Relaxed structures: R-3m GeSb2Te4(0001) on Fm-3m MnS(100)

7 cells of GeSb2Te4(0001) on 4 of MnS(100), with [10-10] along [011]; the film is strained by −1.2% and −2.6% in the plane and +2.1% along its normal. The learned potential PET-MAD placed the film on the substrate, for up to three pairs of terminations. DFT then relaxed up to 6 Å on each side of the interface, with the rest of the substrate held and the rest of the film rigid, and the same atoms of each slab alone.

The interface (14 Ge, 56 Mn, 56 S, 28 Sb and 56 Te atoms), relaxed in r2SCAN+rVV10:
210
Lattice="-7.2921 0 0 -3.646 -14.522 0 0 0 57.6" pbc="T T F"
S -9.116 -12.773 6.891
S -5.47 -12.773 6.891
S -9.116 -9.14 6.891
S -5.47 -9.14 6.891
S -5.47 -5.511 6.891
S -1.824 -5.511 6.891
S -5.47 -1.879 6.891
S -1.824 -1.879 6.891
Mn -7.295 -10.954 7.078
Mn -3.648 -10.954 7.078
Mn -7.294 -7.323 7.076
Mn -3.648 -7.323 7.076
Mn -7.294 -3.693 7.078
Mn -3.648 -3.693 7.078
Mn -7.294 -0.062 7.076
Mn -3.648 -0.062 7.076
Mn -9.116 -12.768 9.51
Mn -5.47 -12.768 9.51
Mn -9.116 -9.138 9.51
Mn -5.47 -9.138 9.51
Mn -5.47 -5.507 9.51
Mn -1.824 -5.507 9.51
Mn -5.47 -1.877 9.51
Mn -1.824 -1.877 9.51
S -7.292 -10.955 9.594
S -3.647 -10.955 9.594
S -7.292 -7.324 9.592
S -3.646 -7.324 9.592
S -7.292 -3.694 9.594
S -3.647 -3.694 9.594
S -7.292 -0.063 9.592
S -3.646 -0.063 9.592
S -9.115 -12.769 12.166
S -5.469 -12.769 12.166
Mn -7.292 -10.954 12.166
Mn -3.646 -10.954 12.166
S -9.115 -9.139 12.166
S -5.469 -9.139 12.166
Mn -7.292 -7.323 12.166
Mn -3.646 -7.323 12.166
S -5.469 -5.508 12.166
S -1.823 -5.508 12.166
Mn -7.292 -3.693 12.166
Mn -3.646 -3.693 12.166
S -5.469 -1.878 12.166
S -1.823 -1.878 12.166
Mn -7.292 -0.062 12.166
Mn -3.646 -0.062 12.166
Mn -9.115 -12.753 14.739
Mn -5.469 -12.753 14.739
S -7.292 -10.938 14.739
S -3.646 -10.938 14.739
Mn -9.115 -9.123 14.739
Mn -5.469 -9.123 14.739
S -7.292 -7.308 14.739
S -3.646 -7.308 14.739
Mn -5.469 -5.493 14.739
Mn -1.823 -5.493 14.739
S -7.292 -3.677 14.739
S -3.646 -3.677 14.739
Mn -5.469 -1.862 14.739
Mn -1.823 -1.862 14.739
S -7.292 -0.047 14.739
S -3.646 -0.047 14.739
S -9.115 -12.738 17.312
S -5.469 -12.738 17.312
Mn -7.292 -10.923 17.312
Mn -3.646 -10.923 17.312
S -9.115 -9.107 17.312
S -5.469 -9.107 17.312
Mn -7.292 -7.292 17.312
Mn -3.646 -7.292 17.312
S -5.469 -5.477 17.312
S -1.823 -5.477 17.312
Mn -7.292 -3.662 17.312
Mn -3.646 -3.662 17.312
S -5.469 -1.846 17.312
S -1.823 -1.846 17.312
Mn -7.292 -0.031 17.312
Mn -3.646 -0.031 17.312
S -7.292 -10.936 19.885
S -3.645 -10.934 19.891
S -7.291 -7.307 19.893
S -3.646 -7.303 19.882
S -7.291 -3.676 19.895
S -3.646 -3.673 19.873
S -7.291 -0.044 19.894
S -3.646 -0.043 19.875
Mn -9.12 -12.758 19.958
Mn -5.463 -12.759 19.957
Mn -9.113 -9.129 19.958
Mn -5.47 -9.129 19.959
Mn -5.476 -5.499 19.957
Mn -1.814 -5.499 19.956
Mn -5.477 -1.868 19.956
Mn -1.813 -1.868 19.955
Mn -3.645 -3.623 22.349
Mn -7.291 -14.516 22.352
Mn -3.646 -14.519 22.425
Mn -7.291 -10.888 22.382
Mn -3.645 -10.886 22.408
Mn -7.291 -7.255 22.414
Mn -3.645 -7.253 22.374
Mn -7.292 -3.625 22.426
S -9.113 -12.725 22.533
S -5.471 -12.727 22.53
S -9.114 -9.093 22.533
S -5.468 -9.095 22.533
S -5.467 -5.463 22.532
S -1.825 -5.462 22.528
S -5.466 -1.833 22.53
S -1.826 -1.834 22.526
Te -3.65 -14.26 25.694
Te -7.29 -12.128 25.718
Te -3.644 -10.129 25.701
Te -7.289 -7.979 25.698
Te -3.644 -5.97 25.724
Te -7.294 -3.852 25.693
Te -3.645 -1.787 25.733
Sb -4.881 -12.152 27.432
Sb -8.528 -10.107 27.45
Sb -8.525 -5.955 27.429
Sb -1.234 -1.792 27.426
Sb -8.525 -14.249 27.469
Sb -4.88 -8.002 27.456
Sb -4.877 -3.861 27.473
Te -6.095 -14.244 29.504
Te -9.729 -12.15 29.492
Te -6.089 -10.104 29.499
Te -2.445 -8.001 29.501
Te -6.081 -5.951 29.49
Te -2.449 -3.862 29.506
Te -6.078 -1.788 29.486
Ge -3.663 -14.241 31.199
Ge -7.308 -12.166 31.199
Ge -3.663 -10.092 31.199
Ge -7.308 -8.017 31.199
Ge -3.663 -5.943 31.199
Ge -7.308 -3.868 31.199
Ge -3.663 -1.794 31.199
Te -8.531 -14.239 32.918
Te -4.885 -12.164 32.918
Te -8.531 -10.09 32.918
Te -4.885 -8.015 32.918
Te -8.531 -5.941 32.918
Te -4.885 -3.866 32.918
Te -1.239 -1.792 32.918
Sb -6.103 -14.242 34.966
Sb -9.748 -12.167 34.966
Sb -6.103 -10.092 34.966
Sb -2.457 -8.018 34.966
Sb -6.103 -5.943 34.966
Sb -2.457 -3.869 34.966
Sb -6.103 -1.794 34.966
Te -3.678 -14.239 36.699
Te -7.324 -12.165 36.699
Te -3.678 -10.09 36.699
Te -7.324 -8.015 36.699
Te -3.678 -5.941 36.699
Te -7.324 -3.866 36.699
Te -3.678 -1.792 36.699
Te -8.507 -14.239 39.731
Te -4.861 -12.165 39.731
Te -8.507 -10.09 39.731
Te -4.861 -8.015 39.731
Te -8.507 -5.941 39.731
Te -4.861 -3.866 39.731
Te -1.215 -1.792 39.731
Sb -6.083 -14.239 41.465
Sb -9.729 -12.164 41.465
Sb -6.083 -10.09 41.465
Sb -2.437 -8.015 41.465
Sb -6.083 -5.941 41.465
Sb -2.437 -3.866 41.465
Sb -6.083 -1.791 41.465
Te -3.654 -14.239 43.511
Te -7.3 -12.165 43.511
Te -3.654 -10.09 43.511
Te -7.3 -8.016 43.511
Te -3.654 -5.941 43.511
Te -7.3 -3.866 43.511
Te -3.654 -1.792 43.511
Ge -8.524 -14.241 45.232
Ge -4.878 -12.166 45.232
Ge -8.524 -10.092 45.232
Ge -4.878 -8.017 45.232
Ge -8.524 -5.943 45.232
Ge -4.878 -3.868 45.232
Ge -1.232 -1.794 45.232
Te -6.106 -14.237 46.917
Te -9.752 -12.162 46.917
Te -6.106 -10.088 46.917
Te -2.46 -8.013 46.917
Te -6.106 -5.939 46.917
Te -2.46 -3.864 46.917
Te -6.106 -1.789 46.917
Sb -3.682 -14.24 48.964
Sb -7.327 -12.165 48.964
Sb -3.682 -10.091 48.964
Sb -7.327 -8.016 48.964
Sb -3.682 -5.941 48.964
Sb -7.327 -3.867 48.964
Sb -3.681 -1.792 48.964
Te -8.557 -14.239 50.697
Te -4.911 -12.165 50.697
Te -8.557 -10.09 50.697
Te -4.911 -8.015 50.697
Te -8.557 -5.941 50.697
Te -4.911 -3.866 50.697
Te -1.265 -1.792 50.697

The strained slab of R-3m GeSb2Te4(0001) alone (14 Ge, 28 Sb and 56 Te atoms), relaxed in r2SCAN+rVV10:
98
Lattice="-7.2921 0 0 -3.646 -14.522 0 0 0 38.4" pbc="T T F"
Te -3.644 -14.24 6.717
Te -7.29 -12.165 6.717
Te -3.644 -10.091 6.717
Te -7.29 -8.016 6.717
Te -3.644 -5.942 6.717
Te -7.29 -3.867 6.717
Te -3.644 -1.793 6.717
Sb -8.514 -14.237 8.449
Sb -4.867 -12.163 8.449
Sb -8.514 -10.088 8.449
Sb -4.867 -8.014 8.449
Sb -8.513 -5.939 8.449
Sb -4.867 -3.864 8.449
Sb -1.222 -1.79 8.449
Te -6.097 -14.238 10.498
Te -9.743 -12.163 10.498
Te -6.097 -10.089 10.498
Te -2.451 -8.014 10.498
Te -6.097 -5.94 10.498
Te -2.451 -3.865 10.498
Te -6.097 -1.791 10.498
Ge -3.68 -14.241 12.185
Ge -7.326 -12.167 12.185
Ge -3.68 -10.092 12.185
Ge -7.326 -8.018 12.185
Ge -3.68 -5.943 12.185
Ge -7.326 -3.869 12.185
Ge -3.68 -1.794 12.185
Te -8.549 -14.239 13.904
Te -4.903 -12.165 13.904
Te -8.549 -10.09 13.904
Te -4.903 -8.016 13.904
Te -8.549 -5.941 13.904
Te -4.903 -3.867 13.904
Te -1.256 -1.792 13.904
Sb -6.12 -14.242 15.953
Sb -9.766 -12.167 15.953
Sb -6.12 -10.093 15.953
Sb -2.474 -8.018 15.953
Sb -6.12 -5.944 15.953
Sb -2.474 -3.869 15.953
Sb -6.12 -1.794 15.953
Te -3.696 -14.239 17.686
Te -7.342 -12.165 17.686
Te -3.696 -10.09 17.686
Te -7.342 -8.016 17.686
Te -3.696 -5.941 17.686
Te -7.342 -3.867 17.686
Te -3.696 -1.792 17.686
Te -8.525 -14.239 20.717
Te -4.879 -12.165 20.717
Te -8.525 -10.09 20.717
Te -4.879 -8.016 20.717
Te -8.525 -5.941 20.717
Te -4.879 -3.867 20.717
Te -1.233 -1.792 20.717
Sb -6.101 -14.239 22.451
Sb -9.747 -12.165 22.451
Sb -6.101 -10.09 22.451
Sb -2.455 -8.016 22.451
Sb -6.101 -5.941 22.451
Sb -2.455 -3.866 22.451
Sb -6.101 -1.792 22.451
Te -3.672 -14.239 24.497
Te -7.318 -12.165 24.497
Te -3.672 -10.09 24.497
Te -7.318 -8.016 24.497
Te -3.672 -5.941 24.497
Te -7.318 -3.867 24.497
Te -3.672 -1.792 24.497
Ge -8.541 -14.241 26.218
Ge -4.895 -12.167 26.218
Ge -8.541 -10.092 26.218
Ge -4.895 -8.018 26.218
Ge -8.541 -5.943 26.218
Ge -4.895 -3.869 26.218
Ge -1.249 -1.794 26.218
Te -6.123 -14.237 27.903
Te -9.769 -12.163 27.903
Te -6.123 -10.088 27.903
Te -2.477 -8.014 27.903
Te -6.123 -5.939 27.903
Te -2.477 -3.864 27.903
Te -6.123 -1.79 27.903
Sb -3.699 -14.24 29.951
Sb -7.345 -12.166 29.951
Sb -3.699 -10.091 29.951
Sb -7.345 -8.017 29.951
Sb -3.699 -5.942 29.951
Sb -7.345 -3.867 29.951
Sb -3.699 -1.793 29.951
Te -8.574 -14.239 31.683
Te -4.928 -12.165 31.683
Te -8.574 -10.09 31.683
Te -4.928 -8.016 31.683
Te -8.574 -5.941 31.683
Te -4.928 -3.867 31.683
Te -1.282 -1.792 31.683
